Relaxed surfaces of Sc3SiC (Pm-3m)

Miller indices refer to the conventional cell with roughly a = 4.4 Å. A slab's termination, or an adsorbate's site, needn't be the most stable one. Unless it was free, the lattice is the bulk crystal's, which may come from another functional.

A (100) slab (4 C, 12 Sc and 4 Si atoms), relaxed in r2SCAN with the first 10 atoms held:
20
Lattice="4.4188 0 0 0 4.4188 0 0 0 30.3657" pbc="T T F"
Sc 2.209 0 11.869
Sc 0 2.209 11.869
C 2.209 2.209 11.869
Si 0 0 14.078
Sc 2.209 2.209 14.078
Sc 2.209 0 16.288
Sc 0 2.209 16.288
C 2.209 2.209 16.288
Si 0 0 18.497
Sc 2.209 2.209 18.497
Sc 2.209 0 7.424
Sc 0 2.209 7.424
C 2.209 2.209 7.469
Sc 2.209 2.209 9.642
Si 0 0 9.652
Sc 2.209 0 20.728
Sc 0 2.209 20.728
C 2.209 2.209 20.745
Si 0 0 22.617
Sc 2.209 2.209 22.916

A (110) slab (5 C, 15 Sc and 5 Si atoms), relaxed in r2SCAN:
25
Lattice="4.4188 0 0 0 6.2491 0 0 0 30.5228" pbc="T T F"
Sc 2.209 1.915 7.849
C 2.209 0.088 8.929
Sc 0 6.125 8.955
Si 0 2.944 9.231
Sc 2.209 4.434 10.282
Sc 2.209 1.369 10.742
C 2.209 3.147 12.123
Si 0 0.012 12.174
Sc 0 3.151 12.157
Sc 2.209 4.786 13.62
Sc 2.209 1.665 13.762
Sc 0 0.033 15.261
C 2.209 0.032 15.261
Si 0 3.148 15.261
Sc 2.209 1.665 16.761
Sc 2.209 4.786 16.902
Si 0 0.012 18.349
C 2.209 3.147 18.399
Sc 0 3.151 18.366
Sc 2.209 1.369 19.781
Sc 2.209 4.434 20.241
Si 0 2.944 21.291
C 2.209 0.088 21.594
Sc 0 6.125 21.568
Sc 2.209 1.915 22.674

A (310) slab (16 C, 48 Sc and 16 Si atoms), relaxed in r2SCAN:
80
Lattice="8.8376 0 0 0 13.9734 0 0 0 26.0787" pbc="T T F"
Sc 2.209 11.309 7.604
Sc 2.209 5.008 7.79
C 2.209 2.956 8.129
C 6.628 2.752 8.241
Sc 4.487 2.858 8.176
Sc 8.769 2.858 8.176
Si 0.133 9.782 8.507
Si 4.286 9.782 8.507
Sc 2.209 0.745 8.781
Sc 6.628 0.736 8.907
Sc 6.628 7.56 8.853
Sc 2.209 7.936 8.86
C 2.209 12.549 9.426
Sc 4.446 12.536 9.471
Sc 8.811 12.536 9.471
Si 0.091 5.59 9.646
Si 4.327 5.59 9.646
C 6.628 12.6 9.58
Sc 6.628 10.44 9.93
Sc 6.628 3.732 10.119
Sc 2.209 3.39 10.323
Sc 2.209 10.523 10.462
C 6.628 8.359 10.846
Si 0.032 1.395 10.893
Si 4.387 1.395 10.893
Sc 0.005 8.383 10.963
C 2.209 8.37 11.016
Sc 4.413 8.383 10.963
Sc 2.209 6.244 11.586
Sc 6.628 13.16 11.636
Sc 2.209 13.369 11.569
Sc 6.628 6.318 11.712
C 6.628 4.204 12.35
C 2.209 4.167 12.388
Sc 4.42 4.183 12.37
Sc 8.837 4.183 12.37
Si 0.008 11.208 12.368
Si 4.41 11.208 12.368
Sc 6.628 2.068 12.879
Sc 6.628 9.228 12.931
Sc 2.209 8.938 13.147
Sc 2.209 2.124 13.2
Sc 0.001 0.009 13.709
Sc 4.418 0.009 13.709
C 6.628 0.025 13.691
Si 4.427 6.958 13.711
Si 8.829 6.958 13.711
C 2.209 13.962 13.729
Sc 2.209 5.005 14.443
Sc 2.209 11.847 14.367
Sc 6.628 4.797 14.51
Sc 6.628 11.921 14.493
Sc 4.424 9.782 15.115
C 6.628 9.796 15.062
Sc 8.832 9.782 15.115
Si 4.451 2.797 15.186
Si 8.805 2.797 15.186
C 2.209 9.807 15.233
Sc 6.628 7.642 15.617
Sc 6.628 0.802 15.756
Sc 2.209 0.46 15.96
Sc 2.209 7.725 16.149
Si 4.51 12.575 16.433
Si 8.746 12.575 16.433
C 2.209 5.565 16.498
Sc 0.027 5.63 16.607
Sc 4.392 5.63 16.607
C 6.628 5.617 16.653
Sc 2.209 3.456 17.171
Sc 6.628 10.23 17.219
Sc 2.209 10.605 17.226
Sc 6.628 3.447 17.298
Si 4.552 8.384 17.572
Si 8.705 8.384 17.572
C 2.209 1.44 17.838
C 6.628 1.236 17.95
Sc 0.068 1.334 17.903
Sc 4.35 1.334 17.903
Sc 6.628 13.158 18.289
Sc 6.628 6.857 18.475

A (210) slab (6 C, 18 Sc and 6 Si atoms), relaxed in r2SCAN with the first 10 atoms held:
30
Lattice="4.4188 0 0 0 9.8807 0 0 0 25.7688" pbc="T T F"
Sc 2.209 0 11.402
Sc 0 4.94 11.402
C 2.209 4.94 11.402
Sc 2.209 2.964 12.39
Si 0 7.905 12.39
Sc 0 0.988 13.378
C 2.209 0.988 13.378
Sc 2.209 5.928 13.378
Si 0 3.952 14.366
Sc 2.209 8.893 14.366
Sc 0 3.254 7.358
C 2.209 2.994 7.481
Sc 2.209 7.529 7.644
Sc 2.209 1.124 8.461
Si 0 6.034 8.664
Sc 2.209 4.192 9.267
C 2.209 8.862 9.318
Sc 0 8.9 9.461
Si 0 1.938 10.406
Sc 2.209 6.971 10.54
Sc 2.209 2.045 15.326
Sc 0 6.914 15.328
C 2.209 6.927 15.343
Si 0 0.01 16.305
Sc 2.209 4.957 16.481
C 2.209 2.825 17.365
Sc 2.209 7.712 17.402
Sc 0 3.1 17.456
Si 0 5.955 17.882
Sc 2.209 0.926 18.122
